Relaxed structures from a DFT study of these cases:
- a Ga vacancy near the interface of amorphous Al2O3 on amorphous InGaZnO4
- a Ga vacancy with added H near the interface of amorphous Al2O3 on amorphous InGaZnO4

They can include metastable forms and reference structures, such as a clean host or a free molecule. Learned potentials proposed many of the starting structures, and made any amorphous part.

A periodic cell (Al52Ga19In20O158Zn20, charge +1), relaxed in r2SCAN:
269
Lattice="11 0 0 0 11 0 0 0 25.6374" pbc="T T T"
O 7.58 9.475 0.226
Ga 8.296 3.736 0.311
O 0.28 9.91 0.256
In 2.575 3.933 0.496
Zn 6.932 0.242 0.67
Zn 3.551 0.513 0.66
O 5.71 7.185 0.681
Ga 5.694 5.293 1.088
O 8.971 5.309 1.1
In 3.571 7.492 1.087
O 1.383 7.702 1.136
In 9.408 9.068 1.073
O 5.855 3.209 1.194
In 10.947 6.128 1.162
O 3.84 5.368 1.325
O 3.093 2.181 1.633
O 9.068 2.647 1.621
Zn 10.971 2.882 1.638
O 3.347 9.785 1.581
O 0.409 0.964 1.753
Zn 1.469 9.616 1.859
O 0.923 4.453 2.192
O 5.828 0.265 2.348
O 8.803 10.572 2.494
Ga 5.798 2.09 2.591
O 9.643 7.513 2.56
O 6.388 5.53 2.889
Zn 8.443 5.782 2.958
Ga 10.381 0.277 3.1
O 4.274 7.667 3.111
Ga 2.833 1.98 3.42
Zn 8.832 2.835 3.519
O 0.406 9.7 3.521
In 4.281 9.844 3.475
O 1.063 6.699 3.747
O 7.143 2.047 3.875
O 4.583 2.635 3.921
Zn 4.98 4.649 3.977
Ga 1.33 4.851 3.98
Ga 10.731 7.954 4.003
O 2.9 0.311 4.124
In 7.379 10.876 4.159
O 9.338 4.514 4.26
Zn 2.88 7.096 4.335
In 6.015 7.289 4.322
O 1.648 2.968 4.381
O 6.028 9.348 4.448
O 10.1 1.432 4.509
O 3.202 5.147 4.586
O 7.896 6.85 5.071
Zn 1.618 10.169 5.054
O 2.972 8.818 5.187
Ga 5.702 2.353 5.529
O 8.754 10.004 5.51
O 6.145 4.176 5.56
Zn 0.102 2.896 5.661
O 10.637 8.071 5.809
O 0.825 4.84 5.904
O 6.53 0.805 5.987
In 8.312 4.947 5.989
O 5.013 6.815 6.152
In 2.761 3.917 6.327
In 9.761 0.487 6.501
O 4.135 2.252 6.667
In 8.645 8.192 6.655
Zn 0.297 6.478 6.758
O 0.829 10.691 6.758
In 3.824 8.26 7.021
O 9.716 2.571 7.06
Zn 2.699 0.803 7.245
O 1.489 2.432 7.192
Zn 5.691 5.343 7.27
O 9.413 6.234 7.423
O 4.109 10.306 7.525
O 1.728 7.61 7.668
In 6.287 10.728 7.736
O 7.425 4.377 7.809
O 6.982 8.722 7.865
Ga 0.784 9.213 7.897
O 3.963 4.48 7.983
O 8.395 0.371 8.138
In 8.036 2.494 8.533
Ga 4.378 2.563 8.602
O 10.054 9.008 8.572
O 6.042 1.763 8.735
In 0.221 2.957 8.795
Zn 8.551 5.446 9.053
O 3.292 1.068 9.225
O 5.84 6.025 9.242
O 4.081 8.212 9.164
O 1.833 9.671 9.42
O 10.967 1.053 9.603
Ga 3.834 10.105 9.555
O 9.42 3.734 9.674
Ga 4.267 5.241 9.712
In 6.21 8.013 9.723
Zn 2.24 7.636 9.752
O 5.725 10.241 9.948
O 1.615 3.9 9.997
In 9.331 10.894 9.955
Ga 9.958 7.926 10.114
O 8.333 7.029 10.216
Zn 1.645 0.427 10.258
O 4.431 3.461 10.311
O 0.46 6.953 10.385
Zn 6.127 1.115 10.649
O 8.047 1.452 10.598
O 3.095 6.194 10.739
Ga 2.853 3.093 11.221
O 9.772 9.39 11.28
In 1.029 5.304 11.553
O 2.119 1.525 11.724
In 9.181 2.78 11.73
O 3.314 9.867 11.651
O 5.836 7.963 11.982
Zn 7.945 6.401 12.08
O 5.143 1.452 12.248
O 10.94 3.649 12.315
O 5.869 6.519 12.324
O 8.313 4.611 12.373
O 2.801 4.379 12.548
Zn 3.931 5.917 12.687
Zn 4.695 10.63 12.68
O 10.092 1.057 12.78
Ga 0.908 1.294 13.059
Ga 2.333 9.147 13.145
Ga 9.831 9.125 13.12
O 8.322 7.962 13.207
O 3.27 7.54 13.4
O 0.543 8.361 13.37
Ga 5.871 2.339 13.647
O 7.742 2.298 13.648
O 0.456 5.692 13.6
Ga 6.623 8.434 13.749
O 1.572 10.768 13.832
O 5.968 4.16 13.919
Al 7.876 4.147 14.019
O 6.131 10.212 13.953
Al 0.098 4.045 14.13
O 1.019 2.541 14.341
Al 0.586 7.074 14.621
O 9.522 10.066 14.645
In 9.274 1.192 14.792
O 9.461 3.723 14.848
O 7.591 5.654 14.993
O 3.213 9.334 15.03
Al 5.768 5.443 15.248
O 4.043 5.77 15.182
O 5.736 7.586 15.164
O 5.298 1.568 15.274
Al 3.666 7.577 15.251
Al 6.142 0.005 15.576
O 10.178 7.322 15.643
Al 1.977 10.475 15.569
O 1.961 6.873 15.665
O 3.077 3.451 15.838
O 0.688 4.331 16
Al 2.487 5.128 15.996
O 7.754 0.464 16.145
Al 1.442 2.57 16.085
Al 9.834 9.057 16.101
Al 8.583 6.602 16.155
O 2.267 1.026 16.279
O 8.151 8.388 16.33
O 0.528 9.698 16.325
Al 4.591 2.82 16.403
O 10.554 1.923 16.506
O 5.748 4.183 16.617
Al 9.806 3.613 16.691
O 5.544 9.798 16.715
Al 6.47 8.195 16.878
O 8.048 2.92 17.24
O 9.015 5.199 17.193
O 3.998 7.719 17.256
O 6.869 6.43 17.362
Al 7.253 4.509 17.535
Al 7.867 1.244 17.742
O 2.773 10.211 17.697
O 2.503 5.282 17.79
Al 4.239 9.364 17.824
O 4.327 1.982 17.907
O 1.57 2.623 18.036
Al 1.032 9.628 18.031
Al 2.66 1.089 18.12
Al 2.771 6.928 18.298
O 10.356 3.559 18.494
O 1.394 7.992 18.539
O 10.191 9.138 18.474
O 6.484 0.573 18.627
Al 10.894 1.819 18.59
Al 1.186 4.344 18.626
O 9.308 0.854 18.704
O 6.695 8.54 18.679
O 0.878 0.236 18.802
O 0.145 5.785 18.935
Al 7.23 6.853 19.138
Al 9.452 5.077 19.193
Al 10.719 7.491 19.237
O 7.478 4.788 19.302
O 8.976 6.895 19.343
Al 5.136 1.565 19.459
O 4.553 9.395 19.627
Al 9.482 10.341 19.602
Al 6.386 10.011 19.765
O 3.351 0.949 19.867
O 3.48 6.767 19.915
O 1.908 4.261 20.322
O 5.972 6.434 20.343
O 0.454 1.944 20.418
O 6.003 2.845 20.449
O 8.004 10.186 20.477
Al 0.977 0.228 20.692
Al 4.855 7.804 20.725
Al 6.186 4.666 20.763
O 2.093 9.8 20.847
O 5.58 0.397 20.866
O 9.76 4.738 20.931
Al 3.776 10.539 20.922
Al 2.973 5.502 21.03
O 0.132 7.522 20.98
O 10.454 10.373 21.041
Al 1.311 3.018 21.456
O 6.198 8.82 21.454
O 4.389 4.608 21.633
Al 6.601 1.694 21.812
Al 0.047 5.796 21.797
Al 1.696 8.221 21.773
O 3.617 8.224 22.012
O 1.812 6.306 22.107
Al 7.602 9.64 22.113
O 8.275 2.354 22.242
O 7.198 4.874 22.299
Al 8.875 4.199 22.385
O 0.996 0.497 22.51
O 2.699 2.477 22.492
O 0.439 3.994 22.62
O 3.876 10.951 22.745
Al 10.612 10.258 22.847
Al 4.151 3.396 22.912
O 6.999 0.12 22.999
O 9.067 9.087 22.968
O 5.619 2.423 23.126
O 9.793 5.97 23.075
Al 2.469 0.868 23.294
O 0.775 8.88 23.27
O 5.029 6.435 23.643
Al 4.149 7.905 23.643
Al 6.585 5.756 23.72
Al 5.358 10.829 23.73
Al 9.273 7.48 23.763
Al 8.703 1.718 23.862
O 10.003 0.53 24.177
O 9.318 3.549 24.199
O 7.583 7.166 24.205
Al 0.107 3.927 24.322
O 5.36 9.126 24.255
O 4.06 3.478 24.686
O 2.823 8.036 24.768
O 2.145 0.529 24.953
Al 5.714 2.649 25.024
Al 1.043 8.4 25.015
O 6.692 4.599 25.108
O 5.201 0.81 25.221
O 7.508 1.955 25.178
O 0.999 5.139 25.215
O 10.266 7.668 25.23
Al 6.554 8.218 25.211
O 0.58 2.57 25.348
Al 0.443 0.736 25.507

A periodic cell (Al52Ga19In20O158Zn20, charge +2, net moment 1 μB), relaxed in r2SCAN:
269
Lattice="11 0 0 0 11 0 0 0 25.6374" pbc="T T T"
O 7.579 9.485 0.224
Ga 8.301 3.739 0.309
O 0.273 9.914 0.253
In 2.578 3.939 0.513
Zn 6.938 0.25 0.681
Zn 3.546 0.526 0.676
O 5.698 7.19 0.655
Ga 5.697 5.303 1.075
O 8.976 5.315 1.081
In 3.575 7.51 1.093
O 1.388 7.714 1.139
In 9.407 9.075 1.061
O 5.858 3.226 1.178
In 10.952 6.135 1.152
O 3.845 5.378 1.341
O 9.08 2.651 1.619
Zn 10.983 2.891 1.642
O 3.326 9.827 1.64
O 3.083 2.178 1.659
O 0.41 0.966 1.752
Zn 1.45 9.624 1.858
O 0.929 4.472 2.178
O 5.826 0.271 2.365
O 9.621 7.522 2.544
O 8.79 10.577 2.492
Ga 5.78 2.103 2.565
O 6.397 5.562 2.871
Zn 8.445 5.785 2.927
Ga 10.366 0.295 3.087
O 4.286 7.702 3.106
Ga 2.826 1.996 3.454
Zn 8.831 2.864 3.51
O 0.381 9.711 3.518
In 4.25 9.881 3.533
O 1.034 6.713 3.726
O 7.134 2.09 3.84
O 4.58 2.678 3.882
Zn 4.969 4.687 3.947
Ga 1.327 4.873 3.97
Ga 10.697 7.959 3.99
In 7.366 10.899 4.133
O 2.888 0.363 4.275
O 9.345 4.538 4.261
Zn 2.856 7.115 4.27
In 6.024 7.317 4.299
O 1.616 3.009 4.354
O 10.09 1.432 4.51
O 6.005 9.38 4.502
O 3.198 5.186 4.578
O 7.902 6.902 5.062
Zn 1.554 10.116 5.068
O 2.942 8.804 5.176
Ga 5.733 2.412 5.46
O 6.154 4.232 5.53
Zn 0.095 2.945 5.622
O 8.703 10.032 5.552
O 10.632 8.123 5.794
O 6.565 0.87 5.938
O 0.838 4.907 5.918
In 8.272 4.99 5.96
O 5.057 6.819 6.148
In 2.774 4.039 6.373
In 9.784 0.497 6.493
O 4.132 2.315 6.546
Zn 0.286 6.547 6.745
In 8.634 8.213 6.652
O 0.858 10.707 6.808
Zn 2.729 0.902 6.973
O 9.717 2.59 7.026
In 3.84 8.227 6.977
O 1.482 2.495 7.13
Zn 5.656 5.35 7.317
O 4.171 10.328 7.34
O 9.399 6.288 7.413
In 6.365 10.771 7.646
O 1.742 7.67 7.707
O 7.426 4.39 7.791
O 7.04 8.803 7.977
Ga 0.857 9.286 8.021
O 8.421 0.393 8.144
O 4.009 4.473 8.056
In 8.066 2.517 8.498
Ga 4.39 2.651 8.464
O 6.05 1.81 8.595
In 0.185 2.991 8.709
O 10.14 9.06 8.692
Zn 8.524 5.481 9.022
O 3.27 1.171 9.052
O 4.107 8.257 9.137
O 5.943 6.094 9.218
Ga 3.836 10.236 9.2
O 1.977 9.768 9.521
O 10.862 1.117 9.595
O 9.428 3.771 9.655
Zn 2.36 7.484 9.701
In 6.212 8.086 9.801
O 1.628 3.769 9.973
O 5.543 10.394 9.985
In 9.289 10.877 9.993
Zn 1.597 0.608 10.055
Ga 4.699 5.21 10.194
Ga 10.016 7.897 10.17
O 8.404 6.994 10.258
O 4.593 3.313 10.362
O 0.553 6.951 10.414
Zn 5.998 1.446 10.531
O 7.989 1.475 10.592
O 3.119 5.997 10.716
Ga 2.896 2.966 11.089
O 9.708 9.351 11.347
In 1.064 5.213 11.484
O 2.222 1.379 11.696
In 9.192 2.769 11.699
O 5.713 5.703 11.926
O 6.092 8.452 11.941
Zn 7.798 6.279 11.998
Zn 5.628 10.294 12.145
O 5.235 1.143 12.258
O 10.99 3.545 12.275
O 3.211 8.254 12.322
O 2.89 4.302 12.423
O 8.181 4.481 12.397
O 10.116 1.02 12.78
Ga 0.916 1.378 12.989
O 3.755 7.389 13.168
Ga 9.725 8.985 13.154
Zn 4.451 4.962 13.319
O 8.378 7.676 13.331
O 0.487 8.276 13.419
Ga 2.033 9.259 13.433
O 0.472 5.627 13.517
Ga 5.934 1.998 13.688
O 7.787 2.152 13.787
Ga 6.705 8.355 13.755
O 5.877 3.818 13.936
O 1.555 10.893 13.962
Al 0.067 4.005 14.079
Al 7.766 4.026 14.053
O 6.416 10.152 14.063
O 1.093 2.577 14.311
Al 0.574 6.939 14.607
O 9.547 9.929 14.684
In 9.325 1.046 14.81
O 9.443 3.791 14.841
O 7.475 5.578 15.001
O 3.099 9.189 14.982
O 4.177 5.744 15.205
O 5.735 7.624 15.226
O 5.346 1.427 15.378
Al 3.739 7.553 15.385
O 2.06 6.782 15.471
O 10.258 7.226 15.698
Al 2.06 10.479 15.732
Al 6.247 10.913 15.653
O 3.126 3.45 15.808
Al 5.856 5.699 15.808
O 0.707 4.334 15.984
Al 2.479 5.082 16.012
Al 8.66 6.492 16.028
Al 1.452 2.568 16.067
O 7.862 0.304 16.25
Al 9.885 8.98 16.188
O 2.33 1.068 16.313
O 10.583 1.906 16.438
Al 4.622 2.756 16.4
O 8.211 8.236 16.352
O 0.562 9.674 16.351
Al 9.795 3.566 16.666
O 5.767 4.111 16.723
O 5.542 9.741 16.76
Al 6.56 8.233 16.939
O 8.078 2.804 17.239
O 8.915 5.143 17.172
O 3.931 7.688 17.268
O 6.634 6.404 17.354
Al 7.282 4.322 17.623
O 2.785 10.173 17.606
Al 7.906 1.153 17.795
O 2.505 5.284 17.78
O 4.331 1.986 17.941
Al 4.242 9.325 17.872
O 1.565 2.637 18.036
Al 1.034 9.612 18.068
Al 2.673 1.117 18.152
Al 2.748 6.9 18.372
O 10.18 9.12 18.444
O 10.333 3.534 18.471
O 6.489 0.527 18.645
Al 10.915 1.815 18.635
Al 1.173 4.348 18.628
O 1.389 7.978 18.555
O 9.357 0.826 18.741
O 6.743 8.511 18.71
O 0.929 0.236 18.795
O 0.122 5.774 18.852
Al 7.206 6.789 19.148
Al 9.465 5.066 19.204
O 7.474 4.762 19.322
O 8.949 6.86 19.303
Al 10.7 7.454 19.252
Al 5.144 1.529 19.482
O 4.557 9.351 19.639
Al 9.488 10.303 19.628
Al 6.393 9.975 19.813
O 3.363 0.898 19.872
O 3.478 6.744 19.957
O 1.89 4.272 20.327
O 0.473 1.933 20.422
O 5.96 6.398 20.357
O 6.015 2.813 20.457
O 8.014 10.182 20.505
Al 0.996 0.214 20.705
Al 6.162 4.632 20.804
Al 4.862 7.769 20.774
O 2.087 9.772 20.829
O 5.58 0.362 20.883
O 9.784 4.727 20.927
O 0.122 7.497 20.975
O 10.477 10.353 21.04
Al 3.773 10.49 20.959
Al 2.962 5.486 21.08
Al 1.306 3.022 21.468
O 6.218 8.797 21.452
O 4.386 4.575 21.64
Al 6.614 1.671 21.833
Al 0.06 5.806 21.811
Al 1.673 8.193 21.773
O 3.621 8.261 22.016
Al 7.607 9.63 22.143
O 8.282 2.349 22.249
O 1.828 6.3 22.157
O 7.203 4.864 22.303
Al 8.892 4.209 22.39
O 1.005 0.483 22.512
O 2.694 2.47 22.493
O 0.437 3.989 22.63
O 3.873 10.952 22.761
Al 4.146 3.376 22.928
Al 10.619 10.25 22.854
O 6.994 0.111 23.009
O 9.078 9.087 22.98
O 5.616 2.406 23.132
O 9.786 5.957 23.076
Al 2.467 0.867 23.307
O 0.779 8.873 23.272
O 5.035 6.45 23.584
Al 4.148 7.917 23.648
Al 6.588 5.766 23.713
Al 5.355 10.841 23.749
Al 9.281 7.473 23.765
Al 8.722 1.732 23.872
O 10.014 0.535 24.177
O 9.328 3.549 24.206
O 7.584 7.176 24.197
Al 0.116 3.932 24.332
O 5.365 9.133 24.252
O 4.059 3.476 24.695
O 2.834 8.059 24.782
O 2.145 0.526 24.964
Al 5.72 2.653 25.026
Al 1.048 8.404 25.016
O 6.692 4.61 25.098
O 5.202 0.816 25.241
O 7.513 1.96 25.179
O 1.012 5.148 25.212
O 10.273 7.667 25.229
Al 6.559 8.229 25.207
O 0.591 2.574 25.352
Al 0.444 0.741 25.51

A periodic cell (Al52Ga19In20O158Zn20, charge +2, net moment 1 μB), relaxed in r2SCAN:
269
Lattice="11 0 0 0 11 0 0 0 25.6374" pbc="T T T"
Ga 8.273 3.723 0.104
O 7.585 9.455 0.202
O 0.281 9.889 0.237
In 2.6 3.957 0.49
Zn 6.817 0.117 0.748
Zn 3.508 0.531 0.682
O 5.729 7.181 0.669
Ga 5.697 5.292 1.098
In 3.605 7.523 1.08
O 1.415 7.708 1.129
In 9.415 9.07 1.055
O 5.809 3.202 1.172
O 8.989 5.201 1.18
In 0.008 6.135 1.215
O 3.847 5.392 1.313
O 3.001 2.19 1.646
Zn 0.086 2.869 1.611
O 9.128 3.002 1.63
O 3.332 9.803 1.602
O 0.254 0.956 1.695
Zn 1.458 9.611 1.849
O 0.939 4.462 2.204
O 5.746 0.262 2.381
O 9.623 7.489 2.531
O 8.756 10.564 2.474
Ga 5.812 2.1 2.583
O 6.391 5.537 2.885
Ga 10.334 0.255 3.111
Zn 8.415 5.826 3.059
O 4.287 7.691 3.105
Ga 2.836 2.014 3.457
O 0.373 9.695 3.495
In 4.242 9.868 3.515
Zn 8.867 2.875 3.585
O 1.029 6.704 3.686
O 7.222 2.008 3.753
O 4.599 2.652 3.896
Zn 4.988 4.673 4.003
Ga 1.337 4.867 3.993
Ga 10.698 7.948 3.993
O 2.853 0.337 4.152
In 7.355 10.882 4.165
O 9.344 4.551 4.311
Zn 2.848 7.112 4.269
In 5.992 7.311 4.346
O 1.626 3.001 4.384
O 10.097 1.447 4.489
O 5.992 9.371 4.501
O 3.202 5.184 4.574
O 7.892 6.875 5.04
Zn 1.567 10.158 5.056
O 2.927 8.809 5.157
O 6.17 4.173 5.541
O 8.734 10.043 5.531
Ga 5.638 2.392 5.554
Zn 0.085 2.963 5.66
O 10.606 8.098 5.785
O 6.517 0.862 5.936
O 0.83 4.917 5.907
In 8.245 4.965 6.018
O 5.029 6.817 6.184
In 2.751 4.036 6.391
In 9.746 0.539 6.512
O 4.066 2.291 6.597
In 8.623 8.226 6.67
Zn 0.258 6.533 6.77
O 0.809 10.73 6.756
O 9.645 2.641 7.006
In 3.801 8.252 6.988
Zn 2.661 0.914 7.127
O 1.425 2.515 7.167
Zn 5.613 5.409 7.437
O 9.374 6.28 7.421
O 4.088 10.347 7.373
O 1.706 7.67 7.672
In 6.295 10.781 7.682
O 7.363 4.442 7.849
O 6.986 8.787 7.924
O 3.966 4.49 8.018
Ga 0.797 9.287 7.951
O 8.37 0.413 8.136
In 8.024 2.548 8.528
O 6.016 1.848 8.63
Ga 4.366 2.714 8.554
O 10.074 9.046 8.616
In 0.168 3.028 8.766
O 3.26 1.196 9.129
Zn 8.501 5.512 9.063
O 4.054 8.269 9.146
O 5.886 6.133 9.327
Ga 3.784 10.223 9.269
O 1.889 9.787 9.416
O 10.86 1.105 9.523
O 9.4 3.794 9.658
Zn 2.3 7.521 9.684
In 6.176 8.149 9.817
O 5.582 10.377 9.871
O 1.63 3.815 9.994
In 9.276 10.901 9.974
Zn 1.561 0.571 10.115
Ga 9.991 7.924 10.14
O 8.362 7.049 10.257
O 4.547 3.42 10.394
Ga 4.693 5.308 10.413
O 0.505 6.946 10.36
Zn 6.041 1.294 10.547
O 8.007 1.495 10.586
O 3.077 6.115 10.792
Ga 2.876 2.989 11.131
O 9.754 9.389 11.306
In 1.078 5.269 11.516
O 2.178 1.403 11.709
In 9.181 2.789 11.728
O 3.328 9.715 11.871
Zn 7.805 6.318 12.018
O 5.913 8.443 11.973
O 5.667 5.829 12.077
O 5.198 1.206 12.235
O 10.973 3.593 12.257
Zn 5.153 10.271 12.35
O 8.203 4.529 12.396
O 2.874 4.319 12.465
O 10.108 1.032 12.788
Ga 0.932 1.256 13.05
Ga 9.817 9.034 13.123
O 8.367 7.784 13.259
Ga 2.309 9.096 13.326
Zn 4.332 5.141 13.416
O 0.564 8.298 13.357
O 0.481 5.619 13.545
O 3.259 7.315 13.465
Ga 5.894 2.091 13.638
O 7.755 2.204 13.749
Ga 6.684 8.403 13.72
O 5.853 3.92 13.902
O 1.553 10.745 13.902
Al 7.765 4.068 14.039
O 6.311 10.178 14.044
Al 0.067 3.987 14.057
O 1.066 2.539 14.307
Al 0.607 6.986 14.553
O 9.551 9.957 14.662
In 9.291 1.083 14.798
O 9.446 3.767 14.838
O 7.509 5.6 15.01
O 3.2 9.261 15.049
O 5.763 7.625 15.217
O 5.333 1.479 15.334
O 4.178 5.736 15.344
Al 3.765 7.57 15.349
O 2.051 6.795 15.504
O 10.27 7.243 15.638
Al 2.023 10.46 15.635
Al 6.199 10.948 15.624
O 3.114 3.437 15.806
Al 5.883 5.71 15.819
O 0.704 4.307 16.009
Al 2.485 5.077 16.033
Al 8.692 6.505 16.034
Al 1.45 2.545 16.063
Al 9.901 8.986 16.137
O 7.823 0.335 16.216
O 2.301 1.026 16.291
Al 4.626 2.776 16.389
O 8.241 8.245 16.366
O 0.569 9.659 16.351
O 10.581 1.892 16.459
Al 9.831 3.575 16.661
O 5.801 4.105 16.721
O 5.569 9.767 16.774
Al 6.576 8.252 16.927
O 8.945 5.15 17.177
O 8.105 2.808 17.251
O 3.96 7.699 17.278
O 6.659 6.416 17.36
Al 7.31 4.323 17.617
O 2.794 10.191 17.681
Al 7.91 1.153 17.777
O 2.511 5.28 17.796
O 4.333 1.966 17.912
Al 4.251 9.338 17.858
O 1.579 2.613 18.037
Al 2.676 1.08 18.129
Al 1.055 9.606 18.061
Al 2.777 6.904 18.362
O 10.352 3.528 18.478
O 1.408 7.965 18.547
O 10.204 9.106 18.464
Al 10.916 1.801 18.613
Al 1.182 4.33 18.624
O 6.5 0.539 18.662
O 9.351 0.811 18.733
O 6.769 8.526 18.712
O 0.912 0.224 18.809
O 0.139 5.76 18.881
Al 7.231 6.804 19.134
Al 9.481 5.056 19.215
Al 10.722 7.451 19.244
O 7.483 4.765 19.321
O 8.969 6.851 19.319
Al 5.135 1.529 19.457
O 4.589 9.368 19.647
Al 9.502 10.29 19.616
Al 6.413 9.99 19.804
O 3.397 0.895 19.872
O 3.506 6.744 19.953
O 1.915 4.259 20.322
O 0.472 1.926 20.429
O 5.987 2.848 20.417
O 5.99 6.424 20.361
O 8.03 10.171 20.509
Al 0.982 0.21 20.705
Al 6.176 4.661 20.776
Al 4.877 7.784 20.759
O 2.087 9.776 20.836
O 5.63 0.388 20.921
O 9.786 4.689 20.939
O 0.147 7.495 20.965
O 10.473 10.34 21.044
Al 3.769 10.479 20.952
Al 2.978 5.482 21.067
Al 1.313 3.02 21.458
O 6.218 8.814 21.485
O 4.404 4.581 21.651
Al 6.588 1.747 21.751
Al 0.078 5.799 21.791
Al 1.685 8.178 21.759
O 3.633 8.271 22.003
O 1.853 6.298 22.146
Al 7.641 9.594 22.128
O 8.252 2.306 22.258
O 7.202 4.835 22.295
Al 8.892 4.163 22.397
O 0.997 0.456 22.527
O 2.701 2.443 22.476
O 0.48 4.002 22.629
Al 10.633 10.204 22.839
O 3.882 10.942 22.761
Al 4.148 3.353 22.905
O 9.831 5.995 23.043
O 9.092 9.051 22.974
O 7.113 0.098 23.103
O 5.609 2.351 23.127
Al 2.464 0.852 23.304
O 0.783 8.835 23.274
O 5.059 6.475 23.598
Al 4.157 7.931 23.631
Al 6.594 5.755 23.689
Al 5.372 10.845 23.73
Al 8.46 1.343 23.767
Al 9.309 7.457 23.768
O 9.95 0.44 24.149
O 9.313 3.702 24.173
O 7.613 7.137 24.207
O 5.386 9.139 24.242
Al 0.095 3.939 24.316
O 4.06 3.452 24.674
O 2.85 8.055 24.771
O 2.122 0.532 24.962
Al 5.691 2.617 25.039
Al 1.062 8.379 25.013
O 6.672 4.611 25.093
O 5.2 0.79 25.245
O 7.522 1.949 25.184
O 1.004 5.121 25.244
Al 6.565 8.194 25.181
O 0.513 2.543 25.305
O 10.27 7.625 25.263
Al 0.389 0.719 25.457
